Relaxed structures: Mn3Sr on amorphous HfO2

The learned potential PET-MAD made the oxide and the electrode by melting and quenching. DFT then relaxed the atoms toward forces of 0.1 eV/Å.

A periodic stack of oxide and electrode (Hf42Mn40O84Sr13), relaxed in r2SCAN:
179
Lattice="10.5 0 0 0 10.5 0 0 0 25.1959" pbc="T T T"
Hf 3.159 1.638 0.189
O 9.004 3.028 0.312
Hf 7.066 2.36 0.515
O 2.043 5.251 0.64
O 1.31 8.06 0.699
Hf 5.589 9.991 0.727
O 9.991 5.408 0.929
O 4.38 6.222 0.876
Hf 6.38 6.2 0.996
O 6.831 8.335 0.985
O 4.03 8.795 1.143
O 9.352 8.068 1.343
O 5.185 1.484 1.351
Hf 0.411 3.601 1.427
O 2.156 0.425 1.474
O 2.355 2.922 1.819
Hf 0.356 9.706 1.831
Hf 3.748 4.471 1.901
O 5.77 4.468 2.158
Hf 0.392 6.881 2.234
O 7.756 6.075 2.366
O 7.383 2.273 2.568
O 0.053 2.075 2.721
O 5.986 9.989 2.751
O 8.937 10.095 2.781
Hf 7.826 8.259 2.978
O 0.566 4.888 3.193
O 2.409 7.532 3.171
Hf 4.158 8.759 3.256
Hf 2.244 1.43 3.365
O 5.75 7.505 3.394
Hf 5.605 1.415 3.584
O 3.982 2.633 3.562
Hf 7.252 4.378 3.615
O 3.287 5.089 3.689
Hf 8.915 1.343 3.835
O 9.563 7.352 3.845
O 1.098 10.21 3.799
O 3.859 0.184 3.94
O 8.905 3.377 4.475
O 5.938 3.432 4.781
O 7.131 0.932 4.87
O 1.733 2.567 4.945
O 7.398 5.81 4.948
Hf 0.358 4.04 4.962
Hf 2.738 6.604 4.983
O 7.576 8.528 5.027
O 4.001 8.191 5.246
Hf 3.799 3.715 5.407
O 9.631 0.546 5.535
Hf 5.874 7.178 5.647
Hf 0.629 9.534 5.657
O 4.576 5.666 5.78
Hf 9.07 6.993 5.805
O 1.025 7.522 5.752
O 2.01 4.912 5.928
O 9.846 5.207 6.274
Hf 7.854 10.171 6.423
O 4.141 1.971 6.45
O 5.861 9.656 6.75
O 9.483 8.816 6.801
O 2.01 10.175 6.821
Sr 7.216 4.147 6.97
Hf 4.024 0.065 7.099
O 7.419 6.789 7.093
Sr 1.04 5.946 8.052
Mn 6.354 8.08 8.098
Mn 4.323 2.592 8.318
Mn 6.231 10.191 8.68
Mn 8.703 9.084 8.796
Mn 7.924 6.634 9.084
Sr 1.248 10.491 9.224
Mn 4.237 4.852 9.265
Mn 6.324 2.063 9.383
Mn 5.382 6.706 9.438
Mn 2.555 3.054 9.523
Mn 4.513 9.017 9.628
Mn 7.809 0.501 9.796
Mn 4.172 0.802 9.78
Mn 6.224 4.206 9.922
Mn 3.232 7.119 10.248
Mn 7.151 8.48 10.314
Sr 9.408 3.22 10.377
Mn 9.541 7.103 10.529
Mn 2.302 4.984 10.668
Mn 9.456 9.144 10.73
Mn 7.104 5.997 10.921
Mn 1.28 7.359 10.918
Mn 4.424 3.107 10.981
Mn 5.664 10.096 11.294
Mn 6.312 1.869 11.504
Mn 2.29 2.297 11.499
Mn 4.708 5.49 11.546
Mn 3.178 9.232 11.45
Mn 5.201 7.69 11.773
Mn 3.758 0.831 12.025
Mn 7.811 10.144 11.975
Mn 7.883 7.811 12.389
Mn 6.35 4.09 12.467
Mn 2.78 4.224 12.49
Mn 3.064 6.888 12.516
Sr 10.133 5.509 13.156
Mn 4.88 2.828 13.306
Mn 6.639 6.302 13.251
Sr 0.723 9.452 13.262
Mn 4.148 9.11 13.379
Mn 6.361 9.141 13.437
Mn 5.557 0.677 13.472
Mn 4.346 5.004 13.752
Sr 8.268 1.795 14.06
Mn 4.854 7.093 14.156
Sr 2.332 2.146 14.759
Sr 8.141 7.997 15.764
Sr 2.265 6.453 15.866
Sr 6.11 4.312 16.058
Sr 4.715 9.942 16.421
O 7.384 4.539 18.16
O 1.93 6.989 18.164
O 3.215 0.425 18.332
O 7.754 7.819 18.267
Hf 1.902 2 18.555
O 5.767 9.779 18.739
O 5.431 2.387 18.981
Hf 8.34 6.08 19.041
Sr 1.494 9.203 18.951
O 2.269 3.915 19.052
O 0.3 1.323 19.358
Hf 1.565 5.847 19.639
Hf 4.742 0.7 19.708
O 10.045 5.252 19.825
Hf 7.246 8.985 19.841
Hf 6.741 3.641 19.858
O 9.373 9.645 20.06
O 6.99 5.563 20.427
O 3.026 1.751 20.48
O 8.494 2.955 20.498
O 3.471 5.834 20.548
O 7.237 0.448 20.746
Hf 9.308 1.081 20.76
O 0.976 7.434 20.789
O 8.502 7.477 20.848
Hf 3.331 3.681 20.884
O 3.318 8.966 20.936
O 5.936 7.955 21.121
O 5.341 3.656 21.375
Hf 9.926 4.198 21.611
O 1.485 4.444 21.552
Hf 10.164 8.555 21.646
O 4.963 0.436 21.764
Hf 4.074 7.266 21.808
O 10.345 2.306 22.138
O 0.868 10.14 22.138
Hf 7.276 6.871 22.409
O 8.27 5.004 22.579
Hf 3.259 10.202 22.565
O 8.852 0.326 22.699
Hf 6.716 0.376 22.863
O 3.377 3.361 22.873
O 5.483 5.98 22.931
O 9.412 7.851 23.317
Hf 5.323 3.955 23.426
O 2.836 6.225 23.401
O 6.91 8.908 23.388
O 0.016 4.812 23.516
O 3.643 8.508 23.517
O 6.53 2.313 23.601
Hf 0.199 0.984 23.677
Hf 1.965 4.495 23.834
O 2.167 0.72 23.893
O 4.592 0.369 24.31
Hf 8.816 4.94 24.602
O 7.68 6.644 24.599
O 1.155 2.712 24.812
Hf 8.511 8.811 24.848
O 6.762 4.373 25.025
O 7.335 0.361 25.109
O 4.109 3.526 25.12
O 10.037 10.247 25.097
Hf 2.98 7.376 25.163

A periodic stack of oxide and electrode (Hf42Mn40O84Sr13), relaxed in r2SCAN:
179
Lattice="10.5 0 0 0 10.5 0 0 0 24.8531" pbc="T T T"
O 4.961 3.387 0.104
Hf 0.682 0.293 0.285
O 0.167 8.833 0.375
O 2.622 7.291 0.47
O 8.81 0.252 0.578
Hf 4.359 5.422 0.554
O 8.828 7.061 0.685
O 6.905 8.9 0.676
Hf 7.507 3.494 0.917
O 6.552 5.249 0.983
Hf 3.444 2.43 1.238
Hf 0.596 7.045 1.196
O 4.794 0.771 1.394
O 1.506 3.168 1.583
O 2.158 9.98 1.635
O 4.953 7.08 1.675
Hf 7.005 7.18 1.663
Hf 3.755 8.785 1.783
O 9.232 3.106 2.118
O 0.189 0.699 2.224
O 6.885 2.11 2.216
O 3.905 4.33 2.184
Hf 8.704 1.038 2.619
O 0.184 5.565 2.56
O 10.209 8.002 2.934
O 2.326 7.772 3.065
Hf 0.399 3.647 3.249
O 7.251 10.302 3.222
O 3.486 2.057 3.312
Hf 0.879 9.594 3.313
Hf 5.507 0.968 3.425
O 7.288 7.721 3.534
O 4.625 9.521 3.466
O 7.65 5.294 3.919
Hf 4.056 3.937 4.174
Hf 9.547 6.47 4.196
O 2.144 4.666 4.378
O 9.663 10.18 4.354
O 8.514 1.94 4.485
O 0.765 2.1 4.551
O 4.595 5.848 4.64
O 5.858 2.896 4.651
Hf 2.506 6.687 4.726
O 9.837 4.516 4.843
O 2.196 9.961 4.786
Hf 7.712 9.37 5.024
Hf 6.489 6.477 5.173
Hf 7.89 3.687 5.278
Hf 2.459 1.359 5.416
O 0.659 6.836 5.421
O 6.17 0.244 5.473
Hf 4.301 9.467 5.503
O 8.517 7.487 5.652
O 6.005 8.307 5.918
Hf 9.771 1.219 5.979
O 3.552 3.009 6.029
O 3.306 7.796 6.158
Hf 5.213 1.796 6.392
O 6.981 5.096 6.482
O 8.69 10.161 6.74
O 9.141 2.94 6.814
O 3.853 0.343 6.957
O 1.063 1.307 6.955
Sr 0.881 4.075 7.135
Sr 10.098 7.965 7.562
Sr 7.782 4.165 8.717
Sr 4.089 7.674 8.659
Sr 7.462 10.493 8.933
Sr 1.207 0.869 9.442
Sr 4.564 2.219 10.032
Mn 0.099 5.908 10.163
Mn 8.822 7.165 10.63
Mn 2.049 4.318 10.826
Mn 0.626 8.396 10.837
Mn 6.599 6.483 10.875
Mn 2.206 6.672 10.919
Mn 9.279 1.61 11.048
Mn 10.393 3.756 11.034
Mn 4.244 5.453 10.981
Mn 2.805 9.201 11.237
Mn 9.138 9.448 11.24
Mn 6.165 4.374 11.567
Mn 6.93 8.551 11.584
Mn 8.557 5.11 11.717
Mn 7.715 2.756 11.785
Mn 4.502 7.563 11.765
Mn 5.083 10.103 12.005
Mn 7.087 0.542 12.178
Mn 0.17 6.386 12.322
Mn 1.12 2.235 12.424
Mn 3.117 3.418 12.483
Mn 1.419 10.45 12.459
Mn 9.685 0.671 12.824
Mn 5.426 2.162 12.84
Mn 3.454 1.071 12.887
Mn 2.6 5.765 12.892
Mn 2.032 8.07 12.922
Mn 6.542 6.429 13.031
Mn 8.591 7.424 13.012
Mn 10.39 8.8 13.009
Mn 0.739 4.427 13.144
Mn 4.916 4.645 13.205
Mn 9.419 3.066 13.338
Mn 6.04 8.735 13.595
Mn 3.648 9.443 13.604
Mn 8.01 9.632 13.61
Mn 4.289 7.017 13.733
Mn 8.832 5.275 13.805
Mn 7.871 1.79 13.949
Mn 7.063 3.954 13.878
Sr 0.89 0.529 15.36
Sr 0.768 6.782 15.396
Sr 3.425 3.855 15.537
Sr 5.477 0.597 15.557
Sr 7.287 7.276 16.086
Sr 8.847 3.603 16.961
O 1.33 7.149 17.838
O 3.491 4.817 17.885
O 1.089 10.491 17.865
O 3.961 1.378 18.198
O 8.894 8.502 18.277
Hf 1.695 5.281 18.465
Hf 0.469 8.729 18.713
O 1.25 2.844 18.904
O 7.511 1.033 19.001
Hf 5.069 5.344 19.045
O 4.549 7.314 19.059
Hf 2.197 1.088 19.161
O 6.006 3.438 19.222
Hf 5.572 1.404 19.529
O 9.154 4.04 19.467
O 5.811 9.807 19.522
Hf 7.979 9.646 19.632
Hf 8.707 6.48 19.833
O 2.067 9.234 19.995
Hf 4.147 8.884 20.101
O 6.819 5.609 20.247
O 10.495 7.364 20.257
O 9.86 9.821 20.407
O 1.572 4.893 20.453
O 3.82 0.62 20.655
Hf 0.272 3.285 20.706
Hf 7.547 3.687 20.727
O 7.527 7.927 20.677
O 4.335 5.423 20.975
O 1.371 1.529 21.106
O 6.366 2.05 21.36
O 8.991 5.317 21.584
O 9.049 2.462 21.657
Hf 0.5 8.748 21.816
Hf 6.015 6.551 21.941
O 4.705 8.224 21.874
Hf 2.691 5.061 22.229
O 3.622 3.093 22.27
O 1.971 7.034 22.331
Hf 2.861 1.144 22.464
O 6.598 4.476 22.517
O 0.983 3.835 22.597
O 9.72 7.724 22.931
O 2.192 9.665 22.866
Hf 5.469 2.867 23.007
O 7.46 10.164 23.226
O 10.107 10.233 23.181
O 4.771 0.909 23.275
Hf 8.776 1.312 23.277
O 7.246 7.035 23.433
Hf 8.916 5.886 23.493
O 4.457 6.207 23.461
Hf 3.312 8.015 23.47
O 7.067 2.053 24.27
O 10.329 1.993 24.352
O 8.924 4.088 24.439
O 2.671 4.57 24.433
Hf 8.703 8.884 24.352
O 2.361 1.516 24.509
O 0.287 5.794 24.516
Hf 5.96 0.037 24.643
Hf 0.716 3.807 24.597
O 4.436 9.166 24.719

A periodic stack of oxide and electrode (Hf42Mn40O84Sr13), relaxed in r2SCAN:
179
Lattice="10.5 0 0 0 10.5 0 0 0 24.3005" pbc="T T T"
Hf 5.293 1.517 0.003
Hf 2.674 4.55 0.007
Hf 8.007 4.737 0.037
Hf 2.943 9.063 0.098
Hf 8.013 9.553 0.2
O 1.663 0.367 0.5
Hf 5.095 6.687 0.512
O 9.508 8.16 0.529
O 4.207 0.01 0.926
O 6.506 8.467 1.071
O 6.759 0.744 1.231
O 1.148 5.482 1.19
O 1.722 2.918 1.334
O 1.417 8.186 1.34
O 6.597 5.461 1.365
O 4.355 2.509 1.555
O 9.785 2.271 1.691
O 9.17 5.039 1.65
O 3.87 5.272 1.791
O 4.011 8.038 1.776
O 8.95 10.189 1.956
Hf 2.639 1.127 2.213
Hf 2.455 6.719 2.433
Hf 0.289 4.002 2.455
Hf 10.229 8.719 2.527
Hf 5.545 9.561 2.545
Hf 8.124 1.464 2.711
O 7.027 3.22 2.775
Hf 5.149 3.915 2.845
O 1.208 10.256 2.948
O 8.545 7.412 3.27
Hf 7.911 5.464 3.364
O 3.956 0.043 3.486
O 0.633 7.092 3.541
O 1.762 4.792 3.728
O 6.866 0.199 3.762
O 1.838 2.036 3.901
O 5.885 5.56 3.869
O 9.389 4.046 3.969
O 5.4 8.355 4.165
O 3.05 7.194 4.348
O 9.909 9.357 4.527
O 9.179 1.347 4.561
O 4.336 3.406 4.572
Hf 0.746 0.379 4.821
Hf 1.281 6.241 5.298
Hf 4.716 6.414 5.325
Hf 8.852 7.802 5.299
Hf 4.062 9.5 5.296
Hf 2.303 3.368 5.446
O 8.091 5.939 5.387
Hf 7.409 0.445 5.758
O 7.18 2.558 5.783
Hf 9.546 3.013 5.833
O 2.186 9.961 5.803
O 0.554 4.467 6.022
O 2.983 5.426 6.125
O 5.382 0.205 6.158
O 0.76 1.969 6.197
O 10.443 7.291 6.431
O 7.796 9.033 6.437
O 4.51 7.908 6.64
Hf 5.394 3.111 6.652
O 5.516 5.096 6.783
O 3.444 2.673 6.931
Mn 7.816 2.208 7.718
Sr 7.827 5.311 7.843
Sr 5.93 9.227 8.163
Sr 3.785 5.988 8.557
Mn 9.547 1.52 8.732
Sr 10.033 8.425 8.748
Sr 2.638 1.41 8.814
Mn 6.444 2.425 9.408
Mn 7.854 0.662 9.905
Mn 8.918 2.908 10.07
Mn 7.096 4.141 10.701
Mn 5.556 0.564 10.822
Mn 4.895 2.878 10.834
Mn 7.165 6.599 10.758
Mn 7.146 9.134 10.845
Mn 4.172 9.423 10.786
Mn 0.308 3.445 10.887
Mn 2.951 4.148 10.927
Mn 9.299 5.407 10.94
Mn 2.377 8.023 10.924
Mn 1.119 5.622 11.024
Mn 5.244 5.218 11.346
Mn 5.167 7.66 11.408
Sr 10.38 0.229 11.739
Mn 0.284 7.55 11.75
Mn 8.655 7.846 11.731
Mn 7.368 1.823 11.844
Mn 2.135 2.498 11.851
Mn 3.321 6.276 11.911
Mn 3.636 1.042 12.005
Mn 8.747 3.673 12.467
Mn 2.6 9.148 12.6
Mn 7.288 10.252 12.596
Mn 6.321 3.73 12.831
Mn 7.601 5.721 12.776
Mn 9.955 5.682 12.928
Mn 4.091 3.777 12.998
Mn 5.094 9.733 12.999
Mn 5.421 1.548 13.115
Mn 1.562 4.579 13.055
Mn 6.625 7.993 13.067
Mn 0.126 3.13 13.168
Mn 1.707 6.952 13.328
Mn 5.409 6.05 13.421
Mn 4.011 7.981 13.68
Mn 3.419 5.472 14.063
Sr 2.408 1.146 14.68
Sr 9.61 8.006 14.906
Sr 8.206 1.706 14.972
Sr 5.789 9.512 16.081
Sr 5.392 3.943 16.191
Sr 0.411 4.076 16.585
Sr 2.848 6.817 16.664
O 1.875 0.493 16.927
O 0.191 7.969 17.273
O 2.449 3.284 17.676
O 7.242 0.298 17.869
O 9.261 5.466 17.932
O 4.347 5.278 17.984
O 5.928 7.812 18.028
O 2.934 8.636 18.12
Hf 1.138 9.542 18.089
O 4.633 0.119 18.152
Hf 3.142 1.492 18.175
O 7.014 3.112 18.18
O 9.89 2.816 18.488
O 1.556 5.745 18.708
O 9.898 10.483 18.686
Hf 6.008 1.615 19.02
Hf 10.352 6.813 18.993
Hf 5.716 6.14 19.15
Hf 8.422 4.134 19.157
Hf 4.603 8.849 19.171
Hf 2.932 4.418 19.271
Hf 8.078 9.805 19.363
O 1.853 0.51 19.634
O 8.624 7.872 19.807
Hf 10.378 1.554 19.948
O 3.79 2.295 19.995
O 0.875 8.438 19.958
O 6.127 10.086 20.211
O 1.431 3.393 20.594
O 4.426 4.942 20.6
O 7.14 5.121 20.565
O 9.761 5.638 20.621
O 8.674 0.579 20.795
O 6.1 7.492 20.827
O 3.721 8.836 20.938
O 6.456 2.529 21.021
O 9.2 3.03 20.954
Hf 1.867 9.523 21.339
Hf 7.997 6.772 21.545
Hf 2.713 1.966 21.755
O 0.836 0.886 21.88
Hf 5.605 4.248 22.036
Hf 0.095 4.33 22.011
Hf 5.683 9.104 22.028
Hf 7.987 1.863 22.284
O 3.293 0.167 22.555
O 7.605 8.484 22.671
O 4.228 2.741 22.887
O 1.494 5.53 22.859
O 6.425 0.343 22.971
O 6.799 5.757 23.011
O 1.456 8.464 22.983
O 9.379 5.93 23.143
O 1.531 3.034 23.152
O 9.402 3.302 23.411
O 4.424 5.193 23.534
O 4.583 8.208 23.464
O 9.079 0.673 23.631
O 6.791 3.08 23.669
Hf 0.561 6.976 24.076
Hf 0.279 1.703 24.246
